Relaxed structures from a DFT study of an O vacancy near the interface of amorphous SiO2 on amorphous InGaZnO4

They can include metastable forms and reference structures, such as a clean host or a free molecule. Learned potentials proposed many of the starting structures, and made any amorphous part.

A periodic cell (Ga40In40O299Si70Zn40, charge +1, net moment 1 μB), relaxed in HSE06:
489
Lattice="11 11 0 -11 11 0 0 0 26.3236" pbc="T T T"
Si -1.661 10.076 0.084
Si 9.321 10.079 0.084
O -3.35 9.961 0.181
O 7.631 9.964 0.171
O -1.218 11.546 0.407
O 9.767 11.547 0.41
O -4.263 12.895 0.417
O 6.738 12.894 0.418
O 1.571 7.49 0.516
O 4.669 14.745 0.549
O 1.572 18.496 0.521
Zn -2.14 2.151 0.589
Zn 0.447 5.801 0.591
Zn -2.135 13.145 0.584
O -6.334 14.757 0.562
Zn 0.447 16.809 0.589
O 2.187 2.506 0.722
Ga -4.703 11.152 0.717
Ga 6.288 11.156 0.717
O 2.187 13.507 0.722
O -8.813 10.463 0.817
O 2.181 10.461 0.813
In -5.593 5.784 0.898
In 5.404 5.799 0.911
O -1.46 6.043 0.989
O -1.46 17.053 0.989
O -4.334 7.437 1.107
O 6.655 7.457 1.103
O -0.991 20.038 1.147
O -0.981 9.035 1.153
In -2.369 7.6 1.865
Ga 0.933 8.711 1.916
In -2.378 18.607 1.861
Ga 0.936 19.713 1.922
Zn 3.002 3.877 1.982
Zn 3.002 14.877 1.98
O -1.944 3.226 2.178
O 1.054 4.732 2.196
In -9.085 12.009 2.196
In 1.908 12.009 2.193
O -1.942 14.225 2.171
O 1.052 15.735 2.194
O -4.957 10.774 2.475
O 6.037 10.777 2.473
O 4.321 5.409 2.67
Zn -6.391 9.388 2.745
Zn 4.606 9.389 2.74
O 4.323 16.405 2.663
O 2.716 8.465 2.847
Ga -0.307 3.607 2.866
O -8.281 8.464 2.854
Ga -0.31 14.611 2.865
O -0.026 7.482 3.089
O -10.249 10.255 3.112
O 0.747 10.256 3.11
O -0.025 18.486 3.095
O -5.009 13.834 3.2
O 5.989 13.836 3.198
O 0.443 2.002 3.308
O 0.442 13.007 3.308
O -7.491 10.937 3.369
O 3.504 10.94 3.361
O -7.876 13.533 3.444
Zn -3.146 13.495 3.447
O 3.12 13.537 3.443
Zn 7.853 13.494 3.454
O -2.834 8.554 3.641
O 8.165 8.557 3.639
Zn 3.659 6.989 3.753
Zn -3.59 10.304 3.849
Zn 7.407 10.306 3.847
Ga -5.456 15.506 3.8
Ga 5.544 15.508 3.799
Zn 3.663 17.986 3.754
O -3.992 5.608 3.927
Zn 0.802 5.902 3.903
O -3.991 16.606 3.919
Zn 0.804 16.904 3.898
In -5.968 12.201 4.023
In 5.026 12.205 4.02
Ga -8.771 9.853 4.168
Ga 2.228 9.854 4.16
O 8.547 11.846 4.236
O -2.455 11.851 4.236
O -5.863 8.213 4.281
O 5.134 8.214 4.273
O -0.643 4.522 4.501
O -0.648 15.526 4.501
In -0.371 0.621 4.646
In -0.374 11.628 4.646
Zn -4.159 7.4 4.845
Zn 6.837 7.401 4.831
In -1.05 8.169 4.769
In -1.056 19.161 4.776
O 2.414 6.14 4.947
O 2.411 17.14 4.947
Ga -8.453 13.2 5.173
Ga 2.539 13.207 5.169
O -4.831 10.893 5.272
O 6.164 10.895 5.267
In -2.59 4.945 5.371
O -9.277 11.56 5.402
O 1.719 11.565 5.396
In -2.595 15.951 5.375
O -6.248 15.58 5.463
O 4.747 15.578 5.46
O -3.713 14.181 5.61
O 7.29 14.176 5.602
O -8.389 9.016 5.723
O 2.617 9.021 5.715
O -0.47 9.85 5.71
O -0.466 20.842 5.712
O -2.411 6.959 5.82
O -2.43 17.965 5.819
O -6.758 12.877 5.908
O 4.232 12.879 5.902
Zn -5.939 9.319 5.986
Zn 5.056 9.323 5.976
O 0.184 7.028 6.107
O 0.174 18.017 6.122
O -0.904 1.863 6.305
O 1.86 3.558 6.262
Zn -0.138 3.656 6.332
Ga 3.141 4.978 6.294
O -0.907 12.87 6.307
O 1.852 14.56 6.269
Zn -0.146 14.665 6.332
Ga 3.138 15.978 6.297
In -3.086 12.262 6.354
In 7.917 12.258 6.352
Ga 1.889 7.531 6.52
Ga 1.88 18.527 6.525
Ga -5.359 14.534 6.748
Ga 5.644 14.54 6.745
O -4.771 7.963 6.976
O 6.215 7.965 6.974
In 1.981 10.496 7.249
O -1.559 4.797 7.287
In -9.014 10.488 7.26
O -1.568 15.801 7.296
O 2.991 6.384 7.456
Ga -0.997 6.638 7.502
O -2.837 10.536 7.468
O 8.167 10.527 7.461
O 2.971 17.375 7.463
Ga -0.99 17.631 7.53
Zn -0.975 9.839 7.585
O -6.759 10.159 7.569
O 4.235 10.17 7.558
Ga -6.51 11.981 7.647
Ga 4.479 11.995 7.638
O -4.885 12.849 7.613
O 6.112 12.849 7.6
Zn -0.968 20.832 7.588
O -4.422 4.925 7.684
O -4.433 15.92 7.702
Ga -3.479 8.868 7.901
Ga 7.519 8.86 7.888
O -7.022 14.893 7.904
O 3.98 14.891 7.905
O 1.587 8.633 8.189
O -8.271 12.261 8.183
O 2.72 12.268 8.184
O 1.574 19.626 8.196
Zn -0.656 1.66 8.334
O -1.789 8.138 8.255
Zn -0.655 12.666 8.335
O -1.794 19.133 8.264
Zn -5.304 6.639 8.397
Zn 5.683 6.637 8.385
O 0.297 10.988 8.447
O 8.468 13.24 8.447
Ga 2.375 3.021 8.452
O -10.702 10.984 8.456
O -2.529 13.245 8.457
Ga 2.37 14.03 8.458
Ga -3.042 4.043 8.595
Ga -3.044 15.045 8.608
O 0.544 3.26 8.74
O 0.354 6.174 8.785
O 0.54 14.264 8.766
O 0.345 17.166 8.822
In 2.28 6.975 9.401
Ga -4.206 12.503 9.404
Ga 6.783 12.51 9.392
In 2.278 17.978 9.412
O -6.658 7.647 9.508
O 4.343 7.652 9.511
O -4.162 9.139 9.607
O 6.826 9.141 9.592
Ga -0.228 4.689 9.652
In -6.26 9.629 9.708
In 4.728 9.641 9.673
O -5.985 11.724 9.686
O 5.005 11.733 9.675
Ga -0.232 15.682 9.697
Zn -6.191 15.088 9.818
Zn 4.804 15.094 9.826
O -2.06 4.893 9.93
O -4.392 14.32 9.946
O 6.606 14.324 9.926
Zn 0.897 9.654 9.977
O -2.068 15.888 9.956
Zn 0.903 20.645 9.992
O -7.901 14.022 10.251
O 3.091 14.031 10.258
O -4.708 6.15 10.435
O -4.7 17.157 10.444
O 3.491 5.569 10.584
O 3.477 16.569 10.583
O 2.849 10.131 10.747
O -8.153 10.126 10.75
O -3.346 11.748 10.842
O 7.635 11.749 10.833
In -2.669 9.723 10.899
In 8.316 9.743 10.869
O 10.283 10.35 10.868
O -0.706 10.367 10.867
In -7.849 12.124 11.003
In 3.14 12.133 11.001
O 1.375 8.003 11.093
O 1.371 19 11.116
Ga -3.069 5.852 11.213
Ga -3.076 16.844 11.236
O 0.522 4.977 11.322
Ga -6.225 6.743 11.315
Ga 4.778 6.753 11.302
O 0.503 15.978 11.377
O -1.236 2.502 11.453
Zn 2.352 4.286 11.516
O -1.24 13.53 11.489
Zn 2.351 15.292 11.538
O -2.017 7.278 11.675
O -2.021 18.261 11.713
In -3.27 13.673 11.818
In 7.736 13.68 11.8
Ga -0.419 0.894 11.864
Ga -0.423 11.91 11.868
O 1.281 1.575 12
O 1.277 12.589 12.012
O -6.25 8.491 12.067
O 4.746 8.483 12.08
In 0.115 6.912 12.342
O 5.723 13.538 12.348
O -5.278 13.515 12.37
In 0.128 17.907 12.388
Zn -0.442 3.844 12.618
O -3.39 4.649 12.575
O -3.424 15.655 12.617
In -8.299 8.911 12.721
In 2.675 8.921 12.695
Zn -0.468 14.869 12.678
O -3.431 9.505 12.813
O 7.534 9.489 12.79
O 4.582 5.731 13.107
O -7.383 12.152 13.078
O 3.619 12.162 13.065
O 4.563 16.723 13.081
O 2.47 4.173 13.449
O 2.197 6.866 13.391
O 9.923 11.027 13.433
O -1.057 11.057 13.444
O 2.18 17.858 13.406
Zn -2.488 7.919 13.526
Ga -5.241 9.202 13.532
Ga 5.738 9.269 13.493
Si 5.124 12.583 13.535
O 2.455 15.176 13.472
Zn -2.485 18.969 13.511
Si -5.874 12.55 13.555
O -0.754 5.503 13.655
O -0.597 8.393 13.7
O -9.629 10.117 13.747
O -5.067 11.145 13.688
O 5.944 11.177 13.668
O -0.846 16.543 13.719
O 1.381 10.122 13.772
Zn -3.083 11.21 13.77
Zn 7.919 11.215 13.77
O -0.61 19.377 13.755
Si 3.115 5.625 13.892
In -5.059 15.236 13.895
In 5.975 15.259 13.89
Si 3.12 16.627 13.907
In 1.911 2.064 13.996
O -2.764 13.106 14.031
In 1.909 13.072 14.004
O 8.242 13.106 14.009
O -0.13 2.696 14.153
Si -0.154 9.877 14.161
O -0.134 13.733 14.206
Si -0.151 20.874 14.166
O -4.312 7.786 14.415
O -6.908 9.21 14.517
O 4.088 9.288 14.477
O 6.717 7.944 14.604
O -5.862 13.563 14.793
O 5.131 13.576 14.777
Si -1.523 2.558 14.978
Si -1.534 13.549 15.011
Si -1.234 5.453 15.194
Si -1.26 16.444 15.274
O -2.32 6.651 15.438
O -1.913 4.031 15.535
O -4.629 5.332 15.524
O 3.399 5.61 15.491
O 3.426 16.643 15.493
Si -3.967 6.75 15.632
O -1.944 15.02 15.591
O -4.734 16.39 15.576
O -2.37 17.628 15.632
Si -3.992 17.756 15.64
O -0.615 10.02 15.724
O -0.589 21.041 15.731
Si 4.093 9.714 16.038
O 2.137 12.92 15.966
O -8.866 12.995 15.966
O 0.057 5.643 16.131
Si -6.932 9.672 16.083
O -1.257 1.565 16.222
O -1.271 12.539 16.237
O 0.043 16.669 16.171
O -5.607 10.572 16.292
O 5.411 10.595 16.299
O 7.923 10.792 16.416
O -8.247 10.494 16.503
O -3.087 10.759 16.482
O 2.79 10.446 16.598
Si -1.481 10.997 16.669
Si 9.531 11.026 16.651
O 4.343 8.37 16.921
Si 3.57 5.052 16.996
Si 3.609 16.121 17.018
O -4.325 7.415 17.055
O -6.768 8.44 17.098
Si -8.532 11.973 17.132
O -6.607 14.698 17.075
O 4.393 14.734 17.069
Si 6.558 11.224 17.219
Si 2.499 11.961 17.17
Si -4.476 11.163 17.253
O -4.692 12.76 17.402
O 6.332 12.808 17.384
Si 0.566 5.472 17.636
O 2.115 15.953 17.64
O 2.098 4.94 17.655
Si 0.603 16.508 17.665
Si 5.256 7.418 17.786
O 4.489 6.048 17.946
Si -5.719 7.495 17.877
Si 4.975 13.533 17.941
O -7.225 12.384 18.018
O 3.821 12.403 18.014
Si -6.045 13.48 17.952
O 4.483 17.103 17.965
O -1.053 10.752 18.196
O 9.903 10.756 18.187
O -9.75 11.903 18.19
O 1.303 11.897 18.249
O 0.526 6.957 18.281
O 0.582 17.999 18.298
O -0.403 4.497 18.487
O -0.382 15.543 18.515
O -4.517 10.521 18.734
O 6.58 10.556 18.695
Si -0.077 0.683 19.051
O 6.017 8.04 19.055
Si -0.057 11.693 19.065
O -0.917 2.037 19.308
O -5.252 8.069 19.325
O -0.885 13.061 19.292
O -5.656 14.046 19.421
O 5.373 14.089 19.413
O 2.617 8.013 19.527
O 2.622 19.105 19.617
Si 1.15 7.337 19.703
Si 1.183 18.374 19.736
Si -0.65 3.547 19.77
Si 5.983 9.552 19.788
Si -0.63 14.566 19.777
Si -5.11 9.59 19.903
O 4.417 9.792 20.099
O -6.63 9.954 20.344
O 3.141 14.978 20.449
O 3.139 3.993 20.471
O 0.212 8.389 20.48
O -10.698 11.001 20.451
O 0.286 11.02 20.484
O 0.193 19.377 20.522
O 1.341 5.997 20.566
O 1.38 17.011 20.561
O 0.671 3.489 20.687
O -1.874 4.089 20.697
O 0.676 14.509 20.71
Si -6.283 14.799 20.685
Si 4.724 14.836 20.672
O -1.869 15.095 20.696
Si 3.374 8.754 20.756
Si -7.641 8.82 20.877
O -5.692 16.302 20.856
O 5.272 16.348 20.873
Si 1.78 4.551 21.107
Si 1.803 15.564 21.104
O 6.737 9.691 21.191
O -4.235 9.756 21.237
Si 0.67 9.704 21.316
Si 0.64 20.709 21.34
O 4.117 7.615 21.64
O 2.269 9.574 21.596
O -8.791 9.577 21.72
O -6.922 7.653 21.755
Si 5.049 6.359 22.05
O -6.013 13.957 22.031
O 4.994 13.988 22.017
Si -5.96 6.397 22.079
Si -2.163 3.944 22.282
Si -2.155 14.956 22.282
O -4.492 6.945 22.419
O 6.506 6.918 22.407
O -3.442 14.034 22.538
O 7.566 13.995 22.541
O 1.914 4.715 22.699
O -0.068 9.74 22.732
Si 6.779 10.321 22.716
O 1.95 15.729 22.694
O -0.144 20.805 22.725
O -2.048 8.008 22.831
Si -4.163 10.345 22.759
O 6.094 11.785 22.782
O -2.08 19.022 22.824
O -4.846 11.806 22.879
O -0.825 3.413 23.009
O -2.452 5.388 23.007
O -2.571 10.581 23.018
O 8.357 10.58 23.007
Si -4.856 13.401 23.006
Si 6.133 13.38 22.976
O -0.823 14.413 23.01
O -2.428 16.401 23.011
Si -3.114 6.869 23.212
Si -3.12 17.865 23.213
O 4.368 5.557 23.301
O 4.398 16.564 23.34
Si -1.497 9.442 23.386
Si 9.449 9.461 23.383
O -4.797 9.345 23.828
O 6.139 9.328 23.789
Si 2.923 5.065 23.893
Si 2.944 16.07 23.902
O 5.794 13.795 24.509
O -5.201 13.859 24.523
Si -0.413 3.449 24.579
Si -0.417 14.452 24.581
O 2.381 6.361 24.711
O 2.385 17.355 24.728
O 0.757 2.367 24.828
O 2.983 3.71 24.789
O -3.381 6.916 24.817
O 0.753 13.372 24.832
O 2.985 14.707 24.79
O -3.402 17.913 24.815
O -1.285 9.419 24.976
O -1.327 20.427 24.969
O -8.152 9.095 25.075
O 2.841 9.095 25.068
O -7.993 11.935 25.103
O 2.998 11.934 25.099
O -0.091 4.94 25.169
O -0.097 15.944 25.172
O -1.842 3.181 25.331
O -1.849 14.184 25.329
Si 2.267 2.375 25.428
Si 2.264 13.378 25.428
In -2.284 5.266 25.636
In -4.783 8.445 25.625
In 6.198 8.455 25.611
In -2.288 16.268 25.643
Si 2.764 7.587 25.702
Si 2.77 18.588 25.71
Si -7.809 10.492 25.875
Si 3.183 10.491 25.87
Si -5.033 14.207 26.092
Si 5.963 14.193 26.068
O -6.677 7.286 26.185
O 4.317 7.285 26.173
O -4.125 4.545 26.255
O -6.2 10.314 26.304
O 4.795 10.315 26.296
O -4.116 15.553 26.302

A periodic cell (Ga40In40O299Si70Zn40), relaxed in HSE06:
489
Lattice="11 11 0 -11 11 0 0 0 26.3236" pbc="T T T"
Si -1.658 10.081 0.081
Si 9.319 10.081 0.08
O -3.347 9.962 0.179
O 7.63 9.966 0.173
O 9.767 11.549 0.404
O -1.222 11.552 0.406
O -4.265 12.897 0.412
O 6.739 12.896 0.411
O 1.574 7.493 0.514
O 4.675 14.748 0.54
O 1.571 18.499 0.52
Zn -2.14 2.153 0.585
Zn 0.451 5.803 0.59
Zn -2.14 13.151 0.591
O -6.334 14.759 0.559
Zn 0.443 16.811 0.589
O 2.188 2.51 0.718
Ga -4.701 11.153 0.713
Ga 6.286 11.158 0.717
O 2.192 13.511 0.723
O -8.803 10.471 0.814
O 2.184 10.467 0.813
In -5.591 5.782 0.898
In 5.402 5.804 0.904
O -1.456 6.045 0.984
O -1.465 17.056 0.985
O -4.329 7.434 1.099
O 6.651 7.463 1.093
O -0.976 9.039 1.148
O -0.991 20.039 1.141
In -2.363 7.604 1.859
Ga 0.939 8.712 1.919
In -2.385 18.612 1.854
Ga 0.934 19.709 1.925
Zn 3.001 3.879 1.981
Zn 2.998 14.88 1.987
O -1.948 3.225 2.176
O 1.052 4.731 2.195
In -9.084 12.011 2.194
In 1.914 12.011 2.197
O -1.95 14.226 2.18
O 1.048 15.735 2.192
O -4.956 10.77 2.47
O 6.038 10.777 2.473
O 4.32 5.411 2.665
Zn -6.39 9.386 2.748
Zn 4.612 9.388 2.749
O 4.321 16.401 2.661
O 2.721 8.466 2.849
Ga -0.311 3.606 2.865
O -8.28 8.463 2.852
Ga -0.313 14.61 2.865
O -0.025 7.482 3.087
O -10.247 10.254 3.107
O 0.752 10.255 3.111
O -0.025 18.485 3.094
O -5.014 13.831 3.194
O 5.985 13.831 3.196
O 0.437 1.998 3.3
O 0.435 13.002 3.299
O -7.489 10.935 3.367
O 3.508 10.941 3.364
O -7.881 13.532 3.441
Zn -3.148 13.5 3.466
O 3.116 13.538 3.45
Zn 7.851 13.494 3.458
O -2.833 8.554 3.634
O 8.166 8.56 3.633
Zn 3.661 6.989 3.756
Zn -3.588 10.303 3.848
Zn 7.407 10.306 3.849
Ga -5.458 15.504 3.794
Ga 5.541 15.502 3.801
Zn 3.66 17.984 3.755
O -3.994 5.601 3.925
Zn 0.798 5.9 3.908
O -3.994 16.603 3.914
Zn 0.799 16.902 3.904
In -5.966 12.198 4.024
In 5.03 12.202 4.03
Ga -8.771 9.854 4.168
Ga 2.231 9.856 4.166
O -2.452 11.847 4.239
O 8.548 11.845 4.237
O -5.863 8.206 4.279
O 5.137 8.212 4.282
O -0.647 4.519 4.499
O -0.648 15.524 4.499
In -0.37 0.621 4.647
In -0.369 11.625 4.647
Zn -4.158 7.396 4.839
Zn 6.839 7.4 4.833
In -1.052 8.167 4.768
In -1.058 19.161 4.776
O 2.414 6.136 4.943
O 2.412 17.134 4.945
Ga -8.451 13.199 5.173
Ga 2.547 13.205 5.183
O -4.834 10.883 5.266
O 6.163 10.887 5.268
In -2.595 4.941 5.376
O -9.275 11.557 5.397
O 1.724 11.562 5.4
In -2.598 15.952 5.376
O -6.25 15.572 5.457
O 4.747 15.573 5.463
O -3.707 14.173 5.595
O 7.287 14.168 5.598
O -8.388 9.012 5.719
O 2.62 9.018 5.717
O -0.469 9.846 5.708
O -0.461 20.84 5.71
O -2.417 6.958 5.811
O -2.434 17.966 5.808
O -6.757 12.873 5.905
O 4.242 12.878 5.913
Zn -5.939 9.312 5.988
Zn 5.062 9.319 5.996
O 0.183 7.021 6.101
O 0.174 18.013 6.118
O -0.901 1.861 6.305
O 1.859 3.558 6.256
Zn -0.137 3.655 6.335
Ga 3.142 4.978 6.295
O -0.898 12.868 6.307
O 1.853 14.56 6.271
Zn -0.143 14.664 6.332
Ga 3.139 15.977 6.301
In -3.075 12.262 6.359
In 7.921 12.257 6.359
Ga 1.885 7.531 6.524
Ga 1.879 18.527 6.528
Ga -5.359 14.531 6.745
Ga 5.639 14.528 6.751
O -4.771 7.959 6.98
O 6.223 7.966 6.99
O -1.557 4.794 7.282
In -9.012 10.485 7.26
In 1.994 10.491 7.26
O -1.561 15.8 7.284
O 2.989 6.383 7.455
Ga -0.992 6.631 7.504
O -2.83 10.529 7.464
O 8.17 10.52 7.456
O 2.975 17.377 7.462
Ga -0.981 17.623 7.535
Zn -0.964 9.832 7.588
O -6.762 10.155 7.567
O 4.236 10.163 7.574
Ga -6.51 11.977 7.649
O -4.881 12.843 7.602
O 6.119 12.84 7.609
Zn -0.967 20.828 7.59
O -4.42 4.916 7.683
Ga 4.487 11.986 7.663
O -4.424 15.92 7.682
Ga -3.476 8.864 7.902
Ga 7.523 8.861 7.914
O -7.019 14.891 7.901
O 3.982 14.891 7.913
O -1.787 8.132 8.249
O 1.575 8.628 8.183
O -8.272 12.263 8.173
O 2.724 12.272 8.183
O 1.573 19.621 8.192
Zn -0.651 1.656 8.34
Zn -0.648 12.665 8.339
O -1.787 19.126 8.259
Zn -5.304 6.631 8.4
Zn 5.687 6.641 8.4
O 0.303 10.986 8.449
O -2.524 13.246 8.448
O 8.475 13.235 8.447
Ga 2.379 3.021 8.457
O -10.698 10.98 8.453
Ga 2.374 14.03 8.472
Ga -3.048 4.033 8.607
Ga -3.045 15.046 8.604
O 0.547 3.261 8.739
O 0.358 6.169 8.781
O 0.543 14.262 8.777
O 0.356 17.154 8.818
In 2.28 6.983 9.405
Ga -4.208 12.502 9.396
Ga 6.798 12.491 9.404
In 2.278 17.978 9.417
O -6.657 7.643 9.508
O 4.337 7.657 9.514
O -4.157 9.137 9.608
O 6.842 9.137 9.619
Ga -0.227 4.688 9.656
In -6.258 9.626 9.714
In 4.745 9.636 9.724
O -5.986 11.722 9.674
O 5.01 11.73 9.682
Ga -0.234 15.68 9.708
Zn -6.191 15.095 9.827
Zn 4.81 15.085 9.844
O -2.059 4.901 9.922
O -4.394 14.319 9.927
O 6.611 14.311 9.93
O -2.069 15.914 9.932
Zn 0.903 9.665 9.998
Zn 0.898 20.647 9.999
O -7.899 14.02 10.252
O 3.092 14.033 10.268
O -4.713 6.136 10.438
O -4.716 17.149 10.431
O 3.484 5.567 10.57
O 3.469 16.568 10.588
O -8.152 10.125 10.746
O 2.848 10.138 10.76
O -3.348 11.749 10.83
O 7.647 11.724 10.838
In -2.667 9.728 10.905
In 8.329 9.69 10.943
O -0.709 10.385 10.865
O 10.287 10.351 10.872
In -7.858 12.124 11.01
In 3.139 12.136 11.022
O 1.374 8.011 11.095
O 1.362 18.998 11.112
Ga -3.07 5.841 11.218
Ga -3.082 16.861 11.224
O 0.52 4.979 11.323
Ga -6.227 6.739 11.319
Ga 4.77 6.745 11.319
O -1.242 2.505 11.449
O 0.485 15.989 11.39
Zn 2.354 4.292 11.52
O -1.245 13.546 11.482
Zn 2.331 15.295 11.543
O -2.023 7.274 11.677
O -2.055 18.298 11.711
In 7.73 13.644 11.823
In -3.278 13.67 11.811
Ga -0.424 0.897 11.869
Ga -0.428 11.929 11.871
O 1.276 1.584 11.999
O 1.272 12.602 12.012
O -6.249 8.493 12.062
O 4.753 8.49 12.077
O 5.709 13.528 12.348
In 0.125 6.918 12.351
O -5.284 13.516 12.357
In 0.1 17.928 12.395
Zn -0.458 3.852 12.615
O -3.39 4.63 12.572
O -3.406 15.645 12.575
In -8.303 8.907 12.722
In 2.694 8.928 12.731
Zn -0.523 14.904 12.695
O -3.43 9.512 12.817
O 7.561 9.481 12.854
O 4.574 5.724 13.076
O -7.39 12.153 13.076
O 3.603 12.169 13.082
O 4.565 16.726 13.079
O 2.197 6.869 13.385
O 9.925 11.044 13.438
O -1.068 11.067 13.438
O 2.179 17.863 13.4
O 2.462 4.183 13.451
Zn -2.489 7.919 13.524
Ga -5.241 9.209 13.528
Ga 5.751 9.219 13.543
Si -5.88 12.56 13.548
Si 5.118 12.568 13.542
O 2.457 15.182 13.476
O 5.929 11.161 13.644
Zn -2.53 18.891 13.609
O -0.763 5.512 13.654
O -0.602 8.402 13.698
O -9.639 10.104 13.741
O -5.071 11.152 13.677
O -0.886 16.574 13.728
O -0.637 19.385 13.747
O 1.37 10.136 13.763
Zn -3.09 11.222 13.783
Zn 7.904 11.195 13.827
Si 3.125 5.632 13.893
In 5.972 15.249 13.89
In -5.024 15.252 13.91
Si 3.12 16.634 13.904
In 1.912 2.09 13.996
O -2.771 13.12 14.035
In 1.894 13.085 14.011
O 8.236 13.098 14.02
O -0.137 2.706 14.147
Si -0.162 9.889 14.156
O -0.148 13.747 14.198
Si -0.164 20.874 14.16
O -4.311 7.789 14.414
O -6.906 9.212 14.511
O 4.078 9.27 14.501
O 6.673 7.872 14.567
O -5.875 13.569 14.781
O 5.142 13.569 14.78
Si -1.524 2.559 14.979
Si -1.544 13.574 15.017
Si -1.231 5.456 15.198
Si -1.322 16.494 15.29
O -2.319 6.652 15.444
O -1.913 4.034 15.534
O -4.629 5.333 15.516
O 3.423 5.636 15.48
O -4.68 16.35 15.542
O 3.428 16.661 15.49
Si -3.967 6.751 15.63
O -1.952 15.037 15.597
O -2.416 17.67 15.64
O -0.626 10.034 15.718
O -0.597 21.043 15.728
Si -4.092 17.794 15.798
O 2.129 12.935 15.971
O -8.905 12.992 15.967
O 0.067 5.643 16.124
Si -6.933 9.68 16.076
Si 4.108 9.702 16.074
O -1.249 1.569 16.224
O -1.272 12.557 16.238
O 0.006 16.695 16.171
O -5.606 10.576 16.284
O 5.394 10.664 16.255
O 7.913 10.813 16.394
O -8.249 10.499 16.49
O -3.091 10.78 16.478
O 2.789 10.456 16.592
Si 9.522 11.029 16.644
Si -1.484 11.015 16.667
Si 3.63 5.138 17.013
O 4.412 8.435 17.005
Si 3.597 16.132 17.014
O -4.333 7.413 17.052
O -6.772 8.449 17.092
Si -8.542 11.975 17.127
O -6.63 14.726 17.083
O 4.386 14.749 17.063
Si -4.484 11.183 17.246
Si 6.541 11.242 17.205
Si 2.504 11.963 17.164
O -4.705 12.777 17.389
O 6.338 12.834 17.378
Si 0.588 5.488 17.63
Si 5.503 7.412 17.634
O 2.098 15.967 17.622
O 2.137 5.033 17.659
Si 0.584 16.523 17.652
O 4.566 6.116 17.91
Si -5.726 7.502 17.873
Si -6.061 13.503 17.935
Si 4.977 13.546 17.931
O -7.231 12.393 17.998
O 3.82 12.421 18.011
O 4.468 17.114 17.967
O -1.054 10.764 18.192
O 9.892 10.755 18.181
O -9.748 11.882 18.198
O 1.306 11.907 18.247
O 0.453 6.959 18.295
O 0.581 18.009 18.301
O -0.355 4.467 18.465
O -0.385 15.553 18.518
O -4.52 10.537 18.727
O 6.558 10.58 18.677
Si -0.084 0.673 19.047
O 6.111 8.036 19.033
Si -0.051 11.699 19.062
O -0.914 2.032 19.308
O -5.256 8.083 19.318
O -0.882 13.066 19.294
O -5.669 14.031 19.42
O 5.375 14.111 19.402
O 2.563 8.002 19.512
O 2.623 19.116 19.617
Si 1.103 7.337 19.706
Si 5.995 9.512 19.744
Si 1.187 18.378 19.735
Si -0.623 3.54 19.758
Si -0.633 14.573 19.775
Si -5.111 9.604 19.895
O 4.423 9.752 20.067
O -6.629 9.968 20.343
O 3.14 14.975 20.447
O 3.149 4.042 20.474
O 0.177 8.394 20.494
O -10.715 10.993 20.452
O 0.29 11.023 20.48
O 0.198 19.371 20.533
O 1.285 5.995 20.574
O 1.395 17.017 20.561
O 0.692 3.47 20.684
O -1.846 4.099 20.683
Si 3.369 8.73 20.711
O 0.671 14.519 20.713
Si -6.277 14.8 20.68
Si 4.725 14.845 20.664
O -1.873 15.096 20.696
Si -7.639 8.832 20.874
O -5.643 16.281 20.868
O 5.263 16.362 20.868
Si 1.774 4.564 21.105
Si 1.805 15.566 21.102
O 6.73 9.706 21.166
O -4.234 9.764 21.229
Si 0.677 9.706 21.311
Si 0.638 20.708 21.343
O 4.094 7.582 21.607
O 2.276 9.562 21.573
O -8.79 9.589 21.718
O -6.918 7.668 21.756
Si 5.05 6.355 22.031
O -6.027 13.943 22.025
O 5.004 14.003 22.011
Si -5.959 6.408 22.075
Si -2.149 3.954 22.264
Si -2.165 14.957 22.278
O -4.488 6.949 22.413
O 6.494 6.938 22.412
O -3.451 14.033 22.534
O 7.577 14.009 22.523
O 1.906 4.72 22.699
O -0.056 9.757 22.734
Si 6.778 10.325 22.683
O 1.953 15.732 22.693
O -0.138 20.799 22.733
O -2.041 8.019 22.827
Si -4.157 10.347 22.753
O 6.106 11.797 22.771
O -2.077 19.019 22.82
O -4.847 11.804 22.884
O -0.818 3.421 23.003
O -2.44 5.399 22.987
O -2.565 10.588 23.01
O 8.359 10.579 22.983
Si -4.866 13.4 23
Si 6.146 13.39 22.962
O -0.834 14.417 23.013
O -2.444 16.402 23.009
Si -3.105 6.876 23.201
Si -3.128 17.87 23.206
O 4.368 5.556 23.29
O 4.4 16.576 23.339
Si -1.487 9.453 23.379
Si 9.444 9.462 23.375
O -4.785 9.341 23.822
O 6.143 9.346 23.779
Si 2.925 5.07 23.884
Si 2.947 16.076 23.899
O 5.809 13.806 24.497
O -5.206 13.86 24.518
Si -0.41 3.452 24.573
Si -0.42 14.459 24.581
O 2.383 6.365 24.707
O 2.386 17.36 24.728
O 0.759 2.37 24.824
O 2.983 3.716 24.786
O -3.373 6.916 24.808
O 0.754 13.383 24.834
O 2.988 14.713 24.789
O -3.403 17.921 24.81
O -1.282 9.428 24.971
O -1.34 20.43 24.963
O -8.15 9.098 25.074
O 2.838 9.101 25.067
O -7.989 11.941 25.098
O 2.996 11.94 25.098
O -0.088 4.943 25.167
O -0.1 15.953 25.166
O -1.838 3.183 25.325
O -1.847 14.19 25.337
Si 2.27 2.381 25.424
Si 2.267 13.385 25.428
In -2.28 5.268 25.63
In -4.778 8.444 25.619
In 6.198 8.464 25.595
In -2.292 16.276 25.634
Si 2.765 7.591 25.697
Si 2.772 18.592 25.71
Si -7.803 10.497 25.87
Si 3.183 10.497 25.868
Si -5.035 14.21 26.086
Si 5.97 14.197 26.059
O -6.676 7.289 26.186
O 4.319 7.291 26.165
O -4.118 4.548 26.254
O -6.193 10.317 26.292
O 4.795 10.321 26.29
O -4.118 15.556 26.295
